Relaxed structures from a DFT study of Sr on Al's site in AlN (P63mc)

They can include metastable forms and reference structures, such as a clean host or a free molecule. Learned potentials proposed many of the starting structures, and made any amorphous part.

A periodic cell (Al149N150Sr, charge +1, net moment 2 μB), relaxed in HSE06:
300
Lattice="15.5237 0 0 -7.7618 13.4439 0 0 0 14.9044" pbc="T T T"
Al 3.104 1.798 -0.001
Al 9.213 1.896 0.032
Al 12.509 1.917 0.033
Al -1.531 4.513 0.004
Al 1.556 4.48 -0.001
Al 7.739 4.505 0.002
Al 6.218 7.14 0.002
Al -0.009 7.153 0.005
Al 4.695 9.721 0.032
Al 1.493 9.821 0.002
Al -0.063 12.517 0.002
Al -6.172 12.552 0.004
Al -3.125 12.55 0.005
Al 6.362 12.565 0.033
N -0.011 1.787 1.894
N 3.101 1.793 1.895
N 6.212 1.79 1.896
N 9.317 1.79 1.904
N 12.41 1.79 1.902
N -1.555 4.479 1.898
N 1.55 4.479 1.895
N 4.655 4.481 1.894
N 7.76 4.481 1.897
N 10.865 4.48 1.895
N -3.106 7.169 1.895
N -0.003 7.164 1.901
N 3.103 7.175 1.896
N 6.208 7.17 1.897
N 9.312 7.17 1.894
N -4.66 9.86 1.895
N -1.555 9.859 1.896
N 1.546 9.859 1.905
N 4.655 9.865 1.904
N 7.758 9.86 1.895
N -6.213 12.548 1.898
N -0.004 12.544 1.905
N 6.202 12.543 1.902
N -3.113 12.55 1.901
N 3.107 12.55 2.223
Al 1.552 0.897 2.486
Al 4.654 0.897 2.485
Al 7.756 0.886 2.499
Al 13.967 0.895 2.508
Al 0 3.586 2.486
Al 3.103 3.585 2.484
Al 6.206 3.584 2.484
Al 9.311 3.594 2.499
Al 12.416 3.597 2.501
Al -1.555 6.276 2.489
Al 1.55 6.272 2.485
Al 4.653 6.273 2.484
Al 7.762 6.275 2.488
Al 10.866 6.278 2.484
Al -3.106 8.963 2.482
Al -0.007 8.959 2.489
Al 3.092 8.964 2.499
Al 6.215 8.957 2.499
Al 9.317 8.961 2.484
Al -4.658 11.649 2.489
Al -1.56 11.649 2.489
Al 7.77 11.645 2.501
Al 10.86 0.913 2.588
Al 1.532 11.641 2.556
Al 4.667 11.639 2.588
N 1.55 0.897 4.379
N 4.654 0.898 4.38
N 7.763 0.897 4.395
N 13.966 0.894 4.399
N -0.001 3.584 4.379
N 3.103 3.585 4.379
N 6.207 3.586 4.379
N 9.31 3.59 4.39
N 12.421 3.589 4.391
N -1.555 6.273 4.382
N 1.552 6.272 4.38
N 4.656 6.273 4.379
N 7.761 6.275 4.38
N 10.865 6.274 4.379
N -3.108 8.962 4.378
N -0.005 8.957 4.386
N 3.105 8.965 4.395
N 6.21 8.958 4.39
N 9.313 8.963 4.379
N 1.517 11.632 4.447
N -4.66 11.651 4.382
N -1.561 11.652 4.386
N 7.765 11.653 4.391
N 10.865 0.939 4.46
N 4.692 11.631 4.46
Al 3.099 12.546 4.94
Al 0.004 1.796 4.971
Al 3.104 1.795 4.967
Al 6.204 1.795 4.969
Al 9.301 1.806 5.005
Al 12.425 1.807 5.008
Al -1.548 4.486 4.971
Al 1.553 4.481 4.967
Al 4.654 4.481 4.967
Al 7.755 4.485 4.97
Al 10.865 4.487 4.973
Al -3.106 7.172 4.967
Al -0.002 7.167 4.968
Al 3.103 7.166 4.969
Al 6.209 7.164 4.97
Al 9.314 7.171 4.967
Al 1.541 9.847 4.994
Al 4.662 9.842 5.005
Al -4.657 9.858 4.967
Al -1.556 9.858 4.968
Al 7.765 9.856 4.973
Al -3.109 12.549 4.968
Al -0.017 12.546 4.994
Al 6.224 12.547 5.008
Al -6.204 12.55 4.971
N 0.006 1.797 6.863
N 3.104 1.795 6.863
N 6.203 1.797 6.862
N 9.307 1.8 6.896
N 12.425 1.8 6.898
N -1.549 4.485 6.865
N 1.553 4.481 6.863
N 4.655 4.481 6.863
N 7.757 4.484 6.864
N 10.866 4.487 6.865
N -3.105 7.172 6.863
N 0 7.168 6.863
N 3.104 7.164 6.862
N 6.209 7.167 6.864
N 9.314 7.171 6.863
N -4.657 9.859 6.863
N -1.555 9.858 6.863
N 1.55 9.852 6.886
N 4.659 9.851 6.896
N 7.765 9.857 6.865
N 3.105 12.549 6.87
N -6.206 12.551 6.865
N -3.107 12.55 6.863
N -0.009 12.551 6.886
N 6.218 12.55 6.898
Al 4.654 0.898 7.45
Al 3.104 3.586 7.45
Al 6.206 3.587 7.45
Al -1.552 6.278 7.449
Al 1.551 6.272 7.45
Al 4.656 6.271 7.45
Al 7.762 6.275 7.449
Al 10.867 6.28 7.45
Al 9.319 8.962 7.45
Al -4.654 11.651 7.448
Al 1.553 11.653 7.448
Al 1.556 0.899 7.45
Al 7.747 0.9 7.453
Al 10.865 0.893 7.454
Al 13.984 0.905 7.453
Al 0.003 3.589 7.45
Al 9.311 3.599 7.452
Al 12.421 3.601 7.452
Al 3.1 8.95 7.453
Al -3.105 8.963 7.45
Al -0.008 8.959 7.452
Al 6.219 8.955 7.452
Al -1.561 11.648 7.452
Al 7.775 11.647 7.452
Al 4.652 11.653 7.454
N 1.556 0.899 9.348
N 4.655 0.898 9.347
N 7.748 0.902 9.341
N 13.987 0.906 9.341
N 0.003 3.588 9.348
N 3.105 3.586 9.348
N 6.207 3.587 9.347
N 9.313 3.602 9.343
N 12.421 3.604 9.344
N -1.552 6.279 9.344
N 1.552 6.273 9.347
N 4.657 6.273 9.347
N 7.764 6.276 9.345
N 10.868 6.28 9.347
N 3.101 8.95 9.341
N -3.105 8.964 9.347
N -0.008 8.96 9.344
N 6.223 8.955 9.343
N 9.319 8.962 9.347
N -1.559 11.648 9.344
N 7.778 11.645 9.344
N -4.654 11.65 9.344
N 10.867 0.897 9.377
N 1.555 11.654 9.362
N 4.657 11.653 9.377
Al 0.012 1.801 9.933
Al 3.107 1.795 9.933
Al 6.201 1.797 9.934
Al 9.29 1.81 9.895
Al 12.44 1.813 9.894
Al -1.545 4.492 9.927
Al 1.555 4.484 9.933
Al 4.656 4.481 9.933
Al 7.756 4.488 9.928
Al 10.866 4.492 9.928
Al -3.103 7.174 9.931
Al 0 7.171 9.931
Al 3.103 7.162 9.934
Al 6.211 7.163 9.928
Al 9.316 7.172 9.931
Al 1.548 9.846 9.915
Al 4.66 9.831 9.895
Al -4.654 9.86 9.931
Al -1.554 9.859 9.935
Al 7.77 9.855 9.928
Al -6.197 12.55 9.927
Al -3.105 12.549 9.931
Al 3.098 12.545 9.943
Al -0.014 12.552 9.915
Al 6.237 12.558 9.894
N 0.008 1.798 11.835
N 3.105 1.796 11.831
N 6.203 1.797 11.834
N 9.282 1.82 11.788
N 12.453 1.822 11.788
N -1.542 4.492 11.824
N 1.555 4.482 11.831
N 4.655 4.481 11.832
N 7.753 4.489 11.825
N 10.866 4.486 11.829
N -3.104 7.173 11.83
N 0.001 7.166 11.826
N 3.105 7.164 11.834
N 6.21 7.16 11.825
N 9.314 7.171 11.83
N 1.553 9.834 11.802
N 4.663 9.819 11.788
N -4.655 9.86 11.83
N -1.551 9.861 11.833
N 7.765 9.858 11.829
N -6.196 12.553 11.824
N -3.108 12.552 11.826
N -0.022 12.562 11.802
N 6.251 12.564 11.788
N 3.117 12.556 11.922
Al 10.866 0.982 12.253
Al 4.73 11.609 12.253
Al 1.56 0.898 12.413
Al 4.654 0.896 12.415
Al 7.753 0.897 12.403
Al 13.981 0.903 12.389
Al 0.004 3.593 12.413
Al 3.105 3.586 12.415
Al 6.205 3.588 12.415
Al 9.303 3.607 12.398
Al 12.431 3.612 12.395
Al -1.55 6.282 12.413
Al 1.549 6.273 12.415
Al 4.656 6.27 12.415
Al 7.763 6.276 12.411
Al 10.868 6.282 12.415
Al 6.222 8.944 12.398
Al -3.103 8.965 12.417
Al -0.005 8.954 12.418
Al 3.1 8.956 12.403
Al 9.321 8.962 12.415
Al 1.479 11.61 12.394
Al -4.65 11.651 12.413
Al -1.563 11.654 12.418
Al 7.79 11.65 12.395
N 10.866 1.367 14.153
N 5.063 11.417 14.153
N 1.309 11.512 14.228
N 1.55 0.896 14.316
N 4.65 0.898 14.316
N 7.767 0.89 14.315
N 13.951 0.886 14.311
N -0.003 3.585 14.316
N 3.102 3.585 14.314
N 6.207 3.585 14.317
N 9.297 3.638 14.303
N 12.438 3.647 14.3
N -1.556 6.278 14.312
N 1.549 6.268 14.316
N 4.655 6.274 14.317
N 7.765 6.277 14.311
N 10.866 6.285 14.313
N -0.033 8.914 14.314
N 6.245 8.923 14.303
N -3.111 8.96 14.314
N 3.101 8.971 14.315
N 9.323 8.959 14.313
N -4.657 11.648 14.312
N -1.612 11.649 14.314
N 7.824 11.639 14.3
Sr 3.212 12.611 14.805
Al 0.014 1.802 14.902
Al 6.196 1.79 14.903
Al 4.651 4.479 14.903
Al 10.865 4.508 14.902
Al -3.105 7.176 14.901
Al 3.095 7.161 14.903
Al 9.317 7.173 14.902
Al 7.783 9.846 14.902
Al -4.653 9.858 14.901
Al -1.561 9.855 14.897

A periodic cell (Al149N150Sr, net moment 1 μB), relaxed in HSE06:
300
Lattice="15.5237 0 0 -7.7618 13.4439 0 0 0 14.9044" pbc="T T T"
Al 6.208 1.793 -0.001
Al 9.311 1.794 0
Al -1.553 4.481 -0.001
Al 10.872 4.478 0.002
Al 0 7.17 -0.001
Al -1.547 9.855 0.002
Al -0.004 12.55 0
N 7.306 10.122 1.713
N 9.318 6.849 1.791
N -4.378 10.015 1.791
N 0.002 1.792 1.899
N 3.105 1.797 1.898
N 6.21 1.792 1.895
N 9.312 1.785 1.896
N 12.414 1.792 1.894
N 7.73 4.419 1.894
N 10.898 4.423 1.896
N -1.545 4.477 1.899
N 1.554 4.48 1.896
N 4.654 4.479 1.898
N -3.104 7.169 1.897
N 0.007 7.165 1.899
N 3.106 7.168 1.899
N 6.222 7.178 1.893
N -1.487 9.86 1.896
N 1.55 9.863 1.894
N 4.583 9.874 1.881
N -6.211 12.532 1.893
N -3.067 12.606 1.894
N 0.005 12.553 1.896
N 3.091 12.555 1.895
N 6.159 12.604 1.881
Sr 9.182 9.038 2.427
Al 1.56 0.901 2.481
Al 4.668 0.919 2.49
Al 7.76 0.897 2.482
Al 10.861 0.901 2.482
Al 13.957 0.934 2.488
Al 0.006 3.588 2.484
Al 3.102 3.587 2.484
Al 6.195 3.564 2.49
Al 9.316 3.577 2.476
Al 12.434 3.572 2.489
Al 7.763 6.192 2.478
Al 10.88 6.212 2.477
Al -1.552 6.273 2.482
Al 1.553 6.267 2.484
Al 4.657 6.264 2.481
Al 6.053 8.939 2.507
Al -3.044 8.981 2.477
Al 0.019 8.956 2.489
Al 3.065 8.956 2.488
Al -4.587 11.691 2.478
Al -1.545 11.653 2.476
Al 1.545 11.653 2.482
Al 4.631 11.667 2.48
Al 7.703 11.798 2.507
N 1.553 0.888 4.38
N 4.657 0.901 4.388
N 7.761 0.896 4.381
N 10.868 0.896 4.381
N 13.973 0.895 4.383
N 0.004 3.583 4.381
N 3.105 3.585 4.381
N 6.205 3.582 4.388
N 9.315 3.584 4.381
N 12.427 3.579 4.387
N -1.551 6.273 4.383
N 1.556 6.271 4.381
N 4.664 6.277 4.38
N 7.767 6.271 4.386
N 10.868 6.268 4.388
N -3.1 8.964 4.388
N 0.009 8.958 4.387
N 3.107 8.961 4.383
N 6.216 8.969 4.382
N -4.652 11.648 4.386
N 1.553 11.65 4.381
N 7.76 11.642 4.382
N -1.551 11.651 4.381
N 4.658 11.651 4.38
N 9.313 8.963 4.762
Al 0.003 1.792 4.969
Al 3.106 1.792 4.969
Al 6.211 1.791 4.973
Al 9.313 1.793 4.965
Al 12.418 1.792 4.973
Al -1.549 4.481 4.969
Al 1.554 4.48 4.969
Al 4.657 4.48 4.969
Al 7.762 4.475 4.972
Al 10.871 4.477 4.97
Al 9.322 7.144 5.049
Al -3.107 7.171 4.97
Al 0.001 7.167 4.969
Al 3.106 7.167 4.969
Al 6.222 7.164 4.978
Al -4.631 9.865 5.049
Al -1.547 9.857 4.97
Al 1.552 9.86 4.973
Al 4.65 9.863 4.982
Al -6.199 12.54 4.978
Al -3.1 12.55 4.972
Al -0.001 12.548 4.965
Al 3.101 12.55 4.967
Al 6.202 12.552 4.982
Al 7.744 9.869 5.083
N 0.001 1.793 6.864
N 3.104 1.793 6.865
N 6.211 1.792 6.868
N 9.314 1.79 6.863
N 12.419 1.79 6.867
N -1.549 4.479 6.865
N 1.553 4.481 6.865
N 4.656 4.481 6.865
N 7.757 4.474 6.87
N 10.872 4.472 6.869
N 9.315 7.119 6.937
N -3.104 7.17 6.875
N 0.003 7.168 6.865
N 3.105 7.169 6.864
N 6.212 7.173 6.877
N -4.613 9.883 6.937
N -1.542 9.859 6.869
N 1.554 9.86 6.867
N 4.651 9.858 6.873
N -6.211 12.544 6.877
N 0.002 12.548 6.863
N 3.104 12.548 6.864
N -3.101 12.555 6.87
N 6.207 12.553 6.873
N 7.716 9.885 6.951
Al -1.55 6.272 7.45
Al 9.319 8.959 7.393
Al 1.553 0.899 7.452
Al 4.659 0.9 7.453
Al 7.763 0.896 7.451
Al 10.865 0.897 7.451
Al 13.97 0.903 7.454
Al 0.001 3.586 7.452
Al 3.104 3.585 7.452
Al 6.207 3.582 7.453
Al 9.315 3.582 7.451
Al 12.422 3.582 7.451
Al 1.552 6.272 7.452
Al 4.655 6.272 7.452
Al 7.756 6.258 7.48
Al 10.878 6.258 7.478
Al -3.086 8.961 7.478
Al 0.004 8.961 7.451
Al 3.098 8.96 7.454
Al 6.191 8.96 7.492
Al -4.646 11.664 7.48
Al -1.55 11.652 7.451
Al 1.551 11.653 7.451
Al 4.653 11.654 7.456
Al 7.755 11.669 7.492
N 1.552 0.904 9.346
N 4.656 0.9 9.349
N 7.762 0.896 9.348
N 10.865 0.897 9.348
N 13.97 0.902 9.349
N 0.001 3.586 9.348
N 3.103 3.586 9.348
N 6.206 3.584 9.349
N 9.314 3.582 9.347
N 12.421 3.584 9.347
N -1.546 6.27 9.345
N 1.552 6.272 9.348
N 4.65 6.27 9.346
N 0.002 8.961 9.347
N 3.099 8.961 9.349
N 9.312 8.963 9.335
N -1.55 11.653 9.347
N 1.551 11.652 9.348
N 4.652 11.654 9.349
N 7.753 6.267 9.371
N 10.874 6.267 9.37
N -3.095 8.959 9.37
N 6.198 8.96 9.381
N -4.656 11.662 9.371
N 7.758 11.663 9.381
Al 0 1.796 9.935
Al 3.105 1.795 9.935
Al 6.209 1.792 9.934
Al 9.312 1.793 9.936
Al 12.416 1.795 9.934
Al -1.552 4.481 9.934
Al 1.552 4.481 9.936
Al 4.655 4.479 9.935
Al 7.761 4.473 9.938
Al 10.867 4.474 9.936
Al -3.096 7.165 9.937
Al 0 7.169 9.934
Al 3.101 7.168 9.935
Al 6.2 7.16 9.938
Al 9.315 7.177 9.927
Al -4.663 9.854 9.927
Al -1.546 9.862 9.936
Al 1.548 9.86 9.934
Al 4.643 9.864 9.937
Al 7.77 9.854 9.933
Al -0.001 12.549 9.936
Al -6.206 12.561 9.938
Al -3.098 12.553 9.938
Al 3.099 12.551 9.935
Al 6.198 12.557 9.937
N -0.001 1.796 11.832
N 3.104 1.795 11.832
N 6.209 1.793 11.83
N 9.311 1.793 11.833
N 12.414 1.795 11.829
N -1.552 4.481 11.831
N 1.551 4.482 11.833
N 4.654 4.48 11.832
N 7.761 4.472 11.828
N 10.865 4.472 11.827
N -3.095 7.165 11.823
N 0 7.17 11.831
N 3.101 7.169 11.832
N 6.197 7.16 11.824
N 9.313 7.175 11.839
N -4.662 9.857 11.839
N -1.546 9.865 11.827
N 1.547 9.862 11.829
N 4.638 9.867 11.826
N -0.002 12.55 11.833
N -6.208 12.563 11.824
N -3.097 12.553 11.828
N 3.097 12.552 11.832
N 6.192 12.56 11.826
N 7.761 9.859 11.854
Al 1.553 0.905 12.42
Al 4.658 0.899 12.417
Al 7.76 0.897 12.419
Al 10.863 0.9 12.418
Al 13.966 0.908 12.413
Al -0.001 3.588 12.419
Al 3.103 3.586 12.419
Al 6.207 3.583 12.417
Al 9.313 3.584 12.421
Al 12.418 3.587 12.417
Al -1.55 6.272 12.421
Al 1.549 6.273 12.419
Al 4.65 6.269 12.42
Al 7.753 6.266 12.398
Al 10.876 6.267 12.398
Al -3.095 8.957 12.398
Al -0.002 8.962 12.417
Al 3.092 8.961 12.413
Al 6.183 8.953 12.377
Al 9.319 8.959 12.441
Al -4.655 11.663 12.398
Al -1.552 11.652 12.421
Al 1.547 11.653 12.418
Al 4.646 11.657 12.414
Al 7.757 11.679 12.377
N 1.551 0.905 14.32
N 4.657 0.904 14.311
N 7.76 0.897 14.316
N 10.864 0.899 14.316
N 13.966 0.913 14.309
N 0.001 3.587 14.317
N 3.102 3.586 14.317
N 6.202 3.581 14.311
N 9.313 3.587 14.319
N 12.423 3.585 14.311
N -1.547 6.27 14.318
N 1.551 6.272 14.317
N 4.649 6.271 14.32
N 7.735 6.258 14.282
N 10.891 6.259 14.279
N -3.08 8.949 14.279
N 6.161 8.949 14.266
N 0.002 8.959 14.311
N 3.088 8.958 14.309
N -4.657 11.682 14.282
N -1.554 11.651 14.319
N 1.548 11.652 14.316
N 4.649 11.656 14.313
N 7.749 11.699 14.266
N 9.298 8.971 14.393
Al 7.687 9.902 14.732
Al -0.002 1.798 14.901
Al 3.107 1.795 14.901
Al 12.413 1.801 14.9
Al 1.552 4.481 14.901
Al 4.656 4.477 14.901
Al 7.754 4.473 14.903
Al 9.317 7.093 14.875
Al -3.104 7.17 14.896
Al 3.099 7.169 14.901
Al 6.207 7.165 14.883
Al -4.589 9.895 14.875
Al 1.542 9.859 14.9
Al 4.628 9.861 14.881
Al -6.207 12.552 14.883
Al -3.102 12.558 14.903
Al 3.094 12.553 14.902
Al 6.193 12.572 14.881

A periodic cell (Al149N150Sr, charge -1), relaxed in HSE06:
300
Lattice="15.5237 0 0 -7.7618 13.4439 0 0 0 14.9044" pbc="T T T"
Al -0.002 1.793 0.001
Al 3.105 1.793 0.001
Al 6.207 1.793 0.002
Al 9.314 1.792 0.004
Al 12.42 1.793 0.002
Al -1.553 4.48 0.001
Al 1.552 4.481 0
Al 4.656 4.48 0.001
Al 7.755 4.478 0.002
Al 10.872 4.478 0.002
Al 0.001 7.171 0.001
Al 3.103 7.171 0.001
Al -1.547 9.856 0.002
Al 1.552 9.857 0.002
Al 4.65 9.856 0.002
Al 0 12.548 0.004
Al 3.104 12.548 0.004
Al -3.105 12.555 0.002
Al 6.209 12.555 0.002
N 9.314 6.793 1.762
N -4.331 10.047 1.762
N 7.435 10.047 1.762
N 0.002 1.799 1.902
N 3.102 1.799 1.902
N 6.209 1.792 1.898
N 9.314 1.782 1.9
N 12.418 1.792 1.898
N 7.723 4.408 1.897
N 10.904 4.408 1.897
N -1.546 4.48 1.902
N 1.552 4.481 1.898
N 4.649 4.48 1.902
N -3.111 7.173 1.896
N 0.004 7.165 1.902
N 3.099 7.165 1.902
N 6.214 7.173 1.896
N -1.471 9.862 1.897
N 1.552 9.86 1.898
N 4.574 9.862 1.897
N -6.21 12.541 1.896
N -3.062 12.617 1.897
N 0.008 12.553 1.9
N 3.095 12.553 1.9
N 6.165 12.617 1.897
Al 1.552 0.892 2.482
Al 4.664 0.923 2.491
Al 7.76 0.897 2.483
Al 10.867 0.897 2.483
Al 13.963 0.923 2.491
Al 0.004 3.588 2.486
Al 3.099 3.588 2.486
Al 6.189 3.564 2.491
Al 9.314 3.577 2.475
Al 12.438 3.564 2.491
Al 7.752 6.193 2.467
Al 10.876 6.194 2.467
Al -1.557 6.276 2.482
Al 1.552 6.268 2.486
Al 4.66 6.276 2.482
Al -3.031 8.994 2.467
Al 0.027 8.956 2.491
Al 3.077 8.956 2.491
Al 6.135 8.994 2.467
Sr 9.313 8.962 2.508
Al -4.593 11.7 2.467
Al -1.546 11.656 2.475
Al 1.552 11.65 2.483
Al 4.649 11.656 2.475
Al 7.697 11.7 2.467
N 1.552 0.893 4.384
N 4.656 0.904 4.39
N 7.76 0.897 4.384
N 10.867 0.897 4.384
N 13.971 0.904 4.39
N 0.002 3.586 4.385
N 3.102 3.586 4.385
N 6.202 3.582 4.39
N 9.314 3.585 4.382
N 12.425 3.582 4.39
N -1.556 6.276 4.384
N 1.552 6.271 4.385
N 4.659 6.276 4.384
N 7.767 6.272 4.384
N 10.86 6.272 4.384
N -3.107 8.969 4.384
N 0.005 8.958 4.39
N 3.098 8.958 4.39
N 6.21 8.969 4.384
N -4.653 11.647 4.384
N 1.552 11.65 4.384
N 7.757 11.647 4.384
N -1.553 11.652 4.382
N 4.656 11.652 4.382
N 9.314 8.963 4.863
Al 0.002 1.793 4.97
Al 3.102 1.793 4.97
Al 6.209 1.792 4.974
Al 9.314 1.793 4.965
Al 12.418 1.792 4.974
Al -1.552 4.483 4.97
Al 1.552 4.481 4.971
Al 4.655 4.483 4.969
Al 7.759 4.479 4.969
Al 10.868 4.479 4.969
Al -3.115 7.176 4.966
Al -0.002 7.168 4.97
Al 3.105 7.168 4.97
Al 6.218 7.176 4.966
Al -1.55 9.858 4.969
Al 1.552 9.86 4.974
Al 4.653 9.858 4.969
Al -6.21 12.537 4.966
Al -0.001 12.548 4.965
Al 3.104 12.548 4.965
Al -3.104 12.551 4.969
Al 6.208 12.551 4.969
Al 9.314 7.133 5.073
Al -4.625 9.878 5.073
Al 7.729 9.878 5.073
N 0 1.795 6.867
N 3.104 1.795 6.867
N 6.211 1.792 6.869
N 9.314 1.791 6.864
N 12.417 1.792 6.87
N -1.551 4.481 6.867
N 1.552 4.481 6.868
N 4.654 4.481 6.867
N 7.755 4.471 6.869
N 10.872 4.471 6.869
N -3.107 7.171 6.874
N 0.001 7.168 6.867
N 3.102 7.168 6.867
N 6.21 7.171 6.874
N -1.541 9.859 6.869
N 1.552 9.861 6.87
N 4.644 9.859 6.869
N -6.21 12.546 6.874
N 0.001 12.549 6.864
N 3.102 12.549 6.864
N -3.1 12.558 6.869
N 6.203 12.558 6.869
N 9.314 7.101 6.952
N -4.598 9.894 6.952
N 7.701 9.894 6.952
Al 9.314 8.963 7.344
Al 4.655 6.273 7.45
Al 1.552 0.898 7.45
Al 4.658 0.901 7.452
Al 7.762 0.896 7.452
Al 10.865 0.896 7.452
Al 13.969 0.901 7.452
Al 0 3.586 7.454
Al 3.103 3.586 7.454
Al 6.205 3.581 7.452
Al 9.314 3.583 7.45
Al 12.422 3.581 7.452
Al -1.552 6.273 7.45
Al 1.552 6.273 7.454
Al 7.749 6.255 7.484
Al 10.879 6.255 7.484
Al -3.083 8.961 7.484
Al 0.004 8.962 7.452
Al 3.099 8.962 7.452
Al 6.186 8.961 7.484
Al -4.648 11.672 7.484
Al -1.551 11.652 7.45
Al 1.552 11.653 7.452
Al 4.655 11.653 7.45
Al 7.751 11.672 7.484
N 1.552 0.905 9.345
N 4.657 0.901 9.349
N 7.762 0.896 9.349
N 10.865 0.896 9.349
N 13.97 0.901 9.349
N 6.205 3.583 9.349
N 9.314 3.581 9.346
N 12.422 3.583 9.349
N -1.546 6.27 9.345
N 4.649 6.27 9.345
N 0.003 8.961 9.349
N 3.1 8.961 9.349
N 9.314 8.963 9.31
N -1.55 11.653 9.346
N 1.552 11.652 9.349
N 4.653 11.653 9.346
N 0 3.586 9.35
N 3.103 3.586 9.35
N 1.552 6.273 9.35
N 7.75 6.264 9.372
N 10.877 6.264 9.372
N -3.092 8.957 9.372
N 6.195 8.957 9.372
N -4.655 11.666 9.372
N 7.759 11.666 9.372
Al -0.001 1.794 9.936
Al 3.104 1.794 9.936
Al 6.209 1.792 9.936
Al 9.314 1.792 9.938
Al 12.418 1.792 9.936
Al -1.552 4.481 9.936
Al 1.552 4.481 9.938
Al 4.655 4.481 9.936
Al 7.76 4.473 9.939
Al 10.867 4.473 9.939
Al -3.095 7.164 9.939
Al 0.001 7.169 9.936
Al 3.103 7.169 9.936
Al 6.199 7.164 9.939
Al 9.314 7.183 9.917
Al -4.669 9.852 9.917
Al -1.545 9.863 9.939
Al 1.552 9.859 9.936
Al 4.649 9.863 9.939
Al 7.772 9.852 9.917
Al 0 12.548 9.938
Al 3.103 12.548 9.938
Al -6.21 12.56 9.939
Al -3.098 12.553 9.939
Al 6.202 12.553 9.939
N -0.001 1.795 11.833
N 3.104 1.795 11.833
N 6.21 1.792 11.831
N 9.314 1.79 11.835
N 12.417 1.792 11.831
N -1.551 4.48 11.833
N 1.552 4.481 11.835
N 4.655 4.48 11.833
N 7.761 4.469 11.827
N 10.866 4.469 11.827
N -3.093 7.163 11.822
N 0.001 7.169 11.833
N 3.102 7.169 11.833
N 6.196 7.163 11.822
N 9.314 7.175 11.829
N -4.662 9.857 11.829
N -1.542 9.865 11.827
N 1.552 9.86 11.831
N 4.646 9.866 11.827
N 7.765 9.857 11.829
N 0.001 12.549 11.835
N 3.102 12.549 11.835
N -6.21 12.562 11.822
N -3.094 12.554 11.827
N 6.198 12.554 11.827
Al 1.552 0.899 12.424
Al 4.657 0.898 12.421
Al 7.761 0.896 12.422
Al 10.866 0.897 12.422
Al 13.97 0.898 12.421
Al -0.001 3.585 12.422
Al 3.104 3.585 12.422
Al 6.208 3.583 12.421
Al 9.314 3.583 12.424
Al 12.419 3.583 12.421
Al -1.55 6.272 12.424
Al 1.552 6.274 12.422
Al 4.654 6.272 12.424
Al 7.753 6.268 12.394
Al 10.874 6.268 12.394
Al -3.097 8.958 12.394
Al 0.001 8.963 12.421
Al 3.102 8.963 12.421
Al 6.2 8.958 12.394
Al 9.314 8.963 12.448
Al -4.657 11.661 12.394
Al -1.552 11.652 12.424
Al 1.552 11.651 12.422
Al 4.655 11.652 12.424
Al 7.761 11.661 12.394
N 1.552 0.905 14.321
N 4.657 0.905 14.313
N 7.761 0.896 14.319
N 10.866 0.896 14.319
N 13.97 0.905 14.313
N 0.001 3.586 14.319
N 3.103 3.586 14.319
N 6.202 3.58 14.313
N 9.314 3.584 14.321
N 12.425 3.58 14.313
N -1.546 6.27 14.321
N 1.552 6.272 14.319
N 4.649 6.27 14.321
N 7.732 6.253 14.272
N 10.895 6.254 14.272
N -3.073 8.947 14.272
N 6.177 8.947 14.272
N 0.007 8.959 14.313
N 3.096 8.959 14.313
N -4.655 11.687 14.272
N -1.552 11.652 14.321
N 1.552 11.651 14.319
N 4.656 11.652 14.321
N 7.758 11.687 14.272
N 9.314 8.963 14.375
Al 9.314 7.097 14.864
Al -3.108 7.172 14.891
Al 6.211 7.172 14.891
Al -4.595 9.895 14.865
Al 7.698 9.895 14.864
Al -6.21 12.545 14.891
